Relaxed structures: P-3m1 CaMg2As2(0001) on R-3 ZnGeO3(0001)

4 cells of CaMg2As2(0001) on 3 of ZnGeO3(0001), with [1-210] along [10-10]; the film is strained by −0.8% and −0.8% in the plane and +0.4% along its normal. The learned potential PET-MAD placed the film on the substrate, for up to three pairs of terminations. DFT then relaxed up to 6 Å on each side of the interface, with the rest of the substrate held and the rest of the film rigid, and the same atoms of each slab alone.

The interface (24 As, 12 Ca, 24 Ge, 24 Mg, 72 O and 24 Zn atoms), relaxed in r2SCAN+rVV10:
180
Lattice="0 8.6005 0 -7.4482 -4.3002 0 0 0 51.2" pbc="T T F"
Zn -4.964 -0.001 6.755
Zn -7.447 4.299 6.755
Zn -2.481 4.299 6.755
O -5.872 -1.62 7.035
O -3.107 0.025 7.032
O -5.917 1.595 7.032
O -0.952 1.595 7.032
O -3.389 2.681 7.035
O -5.59 4.325 7.032
O -0.625 4.325 7.032
O -3.434 5.895 7.032
O -0.906 6.981 7.035
Ge -2.483 -1.434 7.991
Ge -4.966 2.866 7.991
Ge -0.001 2.866 7.991
Ge -4.966 -2.868 8.149
Ge -2.483 1.432 8.149
Ge 0 5.733 8.149
O -6.582 -2.705 9.141
O -4.015 -1.551 9.143
O -6.782 -0.047 9.143
O -1.817 -0.047 9.143
O -4.099 1.595 9.141
O -6.498 2.75 9.143
O -1.532 2.75 9.143
O -4.3 4.253 9.143
O -1.616 5.896 9.141
Zn -4.965 -0.001 9.963
Zn -2.482 4.299 9.963
Zn 0.001 8.599 9.963
Zn -2.483 -1.433 10.857
Zn -4.965 2.867 10.857
Zn 0 2.867 10.857
O -5.615 -1.367 11.645
O -3.457 0.121 11.645
O -5.824 1.246 11.645
O -0.859 1.246 11.645
O -3.132 2.933 11.645
O -5.94 4.421 11.645
O -0.974 4.421 11.645
O -3.342 5.546 11.645
O -0.65 7.234 11.645
Ge -4.965 -2.867 12.553
Ge -2.483 1.433 12.553
Ge 0 5.734 12.553
Ge -4.965 0 12.85
Ge 0 0 12.85
Ge -2.483 4.3 12.85
O -6.474 -2.988 13.759
O -4.316 -1.5 13.759
O -6.589 0.187 13.759
O -1.624 0.187 13.759
O -3.991 1.313 13.759
O -6.798 2.8 13.759
O -1.833 2.8 13.759
O -4.107 4.487 13.759
O -1.509 5.613 13.759
Zn -2.483 -1.433 14.536
Zn -4.965 2.867 14.536
Zn 0 2.867 14.536
Zn -4.965 -2.867 15.463
Zn -2.483 1.433 15.463
Zn 0 5.734 15.463
O -5.94 -1.313 16.241
O -3.342 -0.187 16.241
O -5.615 1.5 16.241
O -0.65 1.5 16.241
O -3.457 2.988 16.241
O -5.824 4.113 16.241
O -0.859 4.113 16.241
O -3.132 5.8 16.241
O -0.974 7.288 16.241
Ge -4.965 0 17.149
Ge 0 0 17.149
Ge -2.483 4.3 17.149
Ge -2.483 -1.433 17.446
Ge -4.965 2.867 17.446
Ge 0 2.867 17.446
O -6.798 -2.933 18.355
O -4.107 -1.246 18.355
O -6.474 -0.121 18.355
O -1.509 -0.121 18.355
O -4.316 1.367 18.355
O -6.589 3.054 18.355
O -1.624 3.054 18.355
O -3.991 4.179 18.355
O -1.833 5.667 18.355
Zn -2.483 1.435 19.099
Zn -4.96 5.731 19.092
Zn -0.005 5.735 19.142
Zn -4.968 0.029 20.063
Zn -0.004 0.005 20.071
Zn -2.458 4.273 20.09
O -3.436 5.859 20.749
O -5.827 -1.577 20.815
O -3.114 0.053 20.82
O -0.957 1.568 20.846
O -3.361 2.659 20.813
O -5.624 4.348 20.779
O -5.929 1.56 20.934
O -0.624 4.367 20.909
O -0.845 6.972 20.876
Ge -2.483 7.139 21.72
Ge -7.43 -1.429 21.814
Ge -4.964 2.894 21.799
Ge -4.959 5.729 21.935
Ge -2.477 1.433 21.975
Ge -7.445 1.446 22.113
O -4.31 4.274 22.83
O -6.519 -2.647 22.886
O -3.951 -1.626 22.89
O -1.865 -0.067 22.98
O -4.037 1.629 22.986
O -1.538 2.712 22.969
O -6.522 2.81 23.026
O -1.657 5.85 22.967
O -6.753 -0.04 23.057
Zn -4.79 -0.042 23.675
Zn -0.137 0.353 23.832
Zn -2.627 4.143 23.831
Mg -2.365 6.817 24.63
Mg -5.872 2.852 24.935
Mg -7.034 -0.708 25.018
Mg -2.729 1.55 25.307
As -4.225 -0.494 25.989
As -3.718 3.826 25.999
As -0.236 1.26 26.053
As -0.318 5.841 26.137
Ca -5.195 -2.814 27.706
Ca -1.482 -0.7 27.877
Ca -5.279 1.509 27.904
Ca -1.474 3.699 27.882
As -6.455 -0.664 29.622
As -2.739 1.5 29.613
As -6.452 3.664 29.631
As -2.752 5.806 29.633
Mg -3.98 -0.649 30.456
Mg -0.256 1.501 30.456
Mg -3.98 3.651 30.456
Mg -0.256 5.801 30.456
Mg -6.461 -0.649 32.357
Mg -2.736 1.501 32.357
Mg -6.461 3.651 32.357
Mg -2.736 5.801 32.357
As -3.978 -0.649 33.184
As -0.254 1.501 33.184
As -3.978 3.651 33.184
As -0.254 5.801 33.184
Ca -5.22 -2.799 34.972
Ca -1.496 -0.649 34.972
Ca -5.22 1.501 34.972
Ca -1.496 3.651 34.972
As -6.462 -0.649 36.761
As -2.738 1.502 36.761
As -6.462 3.652 36.761
As -2.738 5.802 36.761
Mg -3.98 -0.649 37.587
Mg -0.256 1.501 37.587
Mg -3.98 3.651 37.587
Mg -0.256 5.801 37.587
Mg -6.461 -0.649 39.489
Mg -2.736 1.501 39.489
Mg -6.461 3.651 39.489
Mg -2.736 5.801 39.489
As -3.977 -0.649 40.315
As -0.253 1.501 40.315
As -3.977 3.651 40.315
As -0.253 5.801 40.315
Ca -5.218 -2.795 42.075
Ca -1.494 -0.645 42.075
Ca -5.218 1.505 42.075
Ca -1.494 3.655 42.075
As -6.46 -0.65 43.916
As -2.736 1.501 43.916
As -6.46 3.651 43.916
As -2.736 5.801 43.916
Mg -3.98 -0.649 44.555
Mg -0.256 1.501 44.555
Mg -3.98 3.651 44.555
Mg -0.256 5.801 44.555

The strained slab of P-3m1 CaMg2As2(0001) alone (24 As, 12 Ca and 24 Mg atoms), relaxed in r2SCAN+rVV10:
60
Lattice="0 8.6005 0 -7.4482 -4.3002 0 0 0 33.6" pbc="T T F"
Mg -6.467 -0.632 7.218
Mg -2.744 1.517 7.217
Mg -6.47 3.668 7.219
Mg -2.747 5.818 7.217
As -3.986 -0.635 7.86
As -0.26 1.516 7.861
As -3.984 3.665 7.858
As -0.261 5.816 7.861
Ca -5.226 -2.786 9.699
Ca -1.503 -0.637 9.699
Ca -5.225 1.515 9.696
Ca -1.5 3.664 9.698
As -6.467 -0.635 11.459
As -2.744 1.515 11.459
As -6.468 3.664 11.458
As -2.743 5.815 11.459
Mg -3.985 -0.635 12.284
Mg -0.261 1.516 12.284
Mg -3.985 3.666 12.284
Mg -0.261 5.816 12.284
Mg -6.466 -0.635 14.186
Mg -2.742 1.515 14.186
Mg -6.466 3.665 14.186
Mg -2.742 5.815 14.186
As -3.984 -0.635 15.012
As -0.26 1.515 15.012
As -3.984 3.666 15.012
As -0.26 5.816 15.012
Ca -5.225 -2.785 16.801
Ca -1.501 -0.635 16.801
Ca -5.225 1.515 16.801
Ca -1.501 3.665 16.801
As -6.467 -0.634 18.59
As -2.743 1.516 18.59
As -6.467 3.666 18.59
As -2.743 5.816 18.59
Mg -3.985 -0.635 19.416
Mg -0.261 1.516 19.416
Mg -3.985 3.666 19.416
Mg -0.261 5.816 19.416
Mg -6.466 -0.635 21.317
Mg -2.742 1.515 21.317
Mg -6.466 3.665 21.317
Mg -2.742 5.815 21.317
As -3.982 -0.635 22.144
As -0.258 1.515 22.144
As -3.982 3.665 22.144
As -0.258 5.815 22.144
Ca -5.224 -2.781 23.904
Ca -1.5 -0.631 23.904
Ca -5.224 1.519 23.904
Ca -1.5 3.67 23.904
As -6.465 -0.635 25.745
As -2.741 1.515 25.745
As -6.465 3.665 25.745
As -2.741 5.815 25.745
Mg -3.985 -0.635 26.383
Mg -0.261 1.515 26.383
Mg -3.985 3.665 26.383
Mg -0.261 5.815 26.383
